Tetragonal CsKZnSe2 from first principles

This crystal was modelled from CsKMgTe2 (P-4m2; itself a randomly generated crystal) by replacing Te by Se, then replacing Mg by Zn.

GPAW relaxed the cell in PBEsol, with GPAW's PBE PAW data sets, plane waves to 550 eV, Gaussian smearing of 0.02 eV. That geometry also served for the hybrid HSE06@PBE (GPAW). A copy was also relaxed with the machine-learned potential MACE-MPA-0.

Computing times, on virtual CPUs of a shared Intel Xeon server
Method | k-points | One run
PBEsol (GPAW) | 5×5×3 | 46 s on 2 CPUs
HSE06@PBE (GPAW) | 3×3×2 | 32 s on 2 CPUs
MACE-MPA-0 | n/a | under 1 s on 1 CPU
One run is the wall time to compute the 5-atom cell from scratch, at fixed geometry with those k-points, plus any analysis of its bands, orbitals and charges, which differs between methods.

A machine-learned potential finds that this structure, once disturbed, distorts and gains at least 257 meV per atom.

The crystal is tetragonal (P-4m2). Its primitive cell in fractional coordinates:
a, b, c = 4.761, 4.761, 6.867 Å; α, β, γ = 90°, 90°, 90°
Zn 0 0 0
K 0.5 0.5 0.5
Se 0 0.5 0.8307
Se 0.5 0 0.1693
Cs 0 0 0.5

Band gap (eV): PBEsol gives 0.73, HSE06@PBE gives 1.63
Formation energy (eV/atom): PBEsol gives −0.547, MACE-MPA-0 gives −0.574
Volume per atom (Å³): PBEsol gives 31.12, MACE-MPA-0 gives 33.88
Bulk modulus (GPa): PBEsol gives 28
Harmonic-mean electron mass (m_e): PBEsol gives 0.289
Harmonic-mean hole mass (m_e): PBEsol gives 1.04
Shear modulus (GPa): PBEsol gives 6
Highest TO phonon at Γ (cm⁻¹): PBEsol gives 165, MACE-MPA-0 gives 141

In PBEsol the gap is indirect; the valence edge is mainly Se p.

At 0 K, PBEsol finds no imaginary vibration at the zone centre, though MACE-MPA-0 finds it unstable, with imaginary vibration at the zone centre (down to 56i cm⁻¹).